Relaxed structures: InP/In0.3125Al0.5Ga0.1875As on In0.5625Al0.4375As(001)

Each layer is strained to the substrate's lattice, and an alloy is one quasirandom cell.

Bulk In0.3125Al0.5Ga0.1875As, strained in its (001) plane (8 Al, 16 As, 3 Ga and 5 In atoms), relaxed in r2SCAN+rVV10:
32
Lattice="8.3467 0 0 0 8.3467 0 0 0 11.3495" pbc="T T T"
Ga 8.345 4.171 0.647
In 4.174 0.001 0.662
In 8.346 0 0.662
Al 4.173 4.171 0.657
As 6.249 4.084 2.021
As 2.098 4.267 2.02
As 6.26 0.101 2.219
As 2.087 8.244 2.221
In 2.106 2.136 3.57
Ga 6.245 2.144 3.573
Al 2.104 6.204 3.573
In 6.241 6.211 3.576
As 8.252 2.194 4.992
As 0.098 6.148 4.991
As 4.269 2.098 5.078
As 4.076 6.25 5.079
In 0 -0.001 6.434
Al 4.175 0.002 6.442
Al 4.174 4.173 6.427
Al 8.345 4.172 6.427
As 2.087 4.157 7.777
As 6.259 4.194 7.775
As 2.182 0.007 7.913
As 6.167 8.339 7.91
Al 2.101 2.13 9.191
Ga 6.244 2.141 9.194
Al 2.103 6.209 9.195
Al 6.245 6.218 9.201
As 0.011 2.176 10.53
As 8.337 6.168 10.527
As 4.159 2.193 10.555
As 4.184 6.151 10.553

A superlattice of the two layers (10 Al, 24 As, 5 Ga, 33 In and 24 P atoms), relaxed in r2SCAN:
96
Lattice="8.3467 0 0 0 8.3467 0 0 0 34.6395" pbc="T T T"
In 4.175 8.345 0.733
In 8.345 8.345 0.736
In 4.174 4.173 0.781
In 8.345 4.173 0.787
P 2.087 0.016 2.205
P 2.087 4.156 2.24
P 6.258 4.188 2.242
P 6.259 8.329 2.207
In 2.086 2.078 3.7
In 6.26 2.078 3.673
In 2.086 6.267 3.672
In 6.26 6.267 3.701
P 4.18 2.082 5.148
P 8.34 2.083 5.149
P 0.007 6.262 5.149
P 4.166 6.262 5.149
In 0 4.172 6.61
In 4.173 4.172 6.609
In 0 8.346 6.611
In 4.173 8.346 6.61
P 2.087 0 8.069
P 2.087 4.172 8.076
P 6.259 4.173 8.076
P 6.26 8.345 8.069
In 2.087 2.08 9.534
In 6.259 2.08 9.534
In 2.087 6.265 9.534
In 6.259 6.265 9.533
P 0.001 2.073 10.995
P 4.172 2.072 10.998
P 4.174 6.274 10.998
P 8.346 6.273 10.995
In 0 4.173 12.429
In 4.174 4.173 12.431
In 0 -0.001 12.481
In 4.173 -0.001 12.487
P 2.086 4.181 13.879
P 6.262 4.166 13.879
P 6.264 0.007 13.961
P 2.084 8.339 13.962
In 2.084 2.124 15.365
In 6.264 2.124 15.395
In 2.084 6.222 15.397
In 6.264 6.222 15.366
P 4.156 2.183 16.843
P 4.193 6.163 16.846
P 0.018 2.187 16.856
P 8.329 6.16 16.858
In 0.001 0.002 18.211
In 4.174 0.001 18.2
Ga 0 4.172 18.195
Al 4.172 4.171 18.158
As 6.237 4.084 19.54
As 2.111 4.272 19.539
As 6.257 0.104 19.753
As 2.091 8.245 19.756
In 2.11 2.144 21.087
Ga 6.239 2.149 21.092
Al 2.109 6.203 21.091
In 6.238 6.209 21.092
As 8.253 2.198 22.501
As 0.099 6.146 22.498
As 4.267 2.1 22.594
As 4.076 6.25 22.594
In 0 -0.001 23.933
Al 4.175 0.002 23.948
Al -0.001 4.173 23.931
Al 4.173 4.175 23.932
As 2.087 4.159 25.274
As 6.259 4.196 25.27
As 2.183 0.008 25.411
As 6.167 8.338 25.406
Al 2.104 2.132 26.68
Ga 6.242 2.143 26.681
Al 2.106 6.209 26.684
Al 6.243 6.217 26.69
As 0.011 2.177 28.004
As 4.159 2.2 28.043
As 4.184 6.143 28.041
As 8.338 6.167 28
In 4.173 0 29.48
In 8.346 -0.001 29.474
Al 4.173 4.171 29.503
Ga 8.345 4.171 29.463
As 6.266 4.087 30.85
As 2.08 4.265 30.85
As 6.261 0.099 31.025
As 2.084 8.244 31.028
In 2.083 2.128 32.387
Ga 6.267 2.135 32.383
Al 2.079 6.214 32.385
In 6.262 6.22 32.395
As 4.274 2.112 33.825
As 8.247 2.109 33.832
As 0.102 6.235 33.832
As 4.068 6.233 33.824
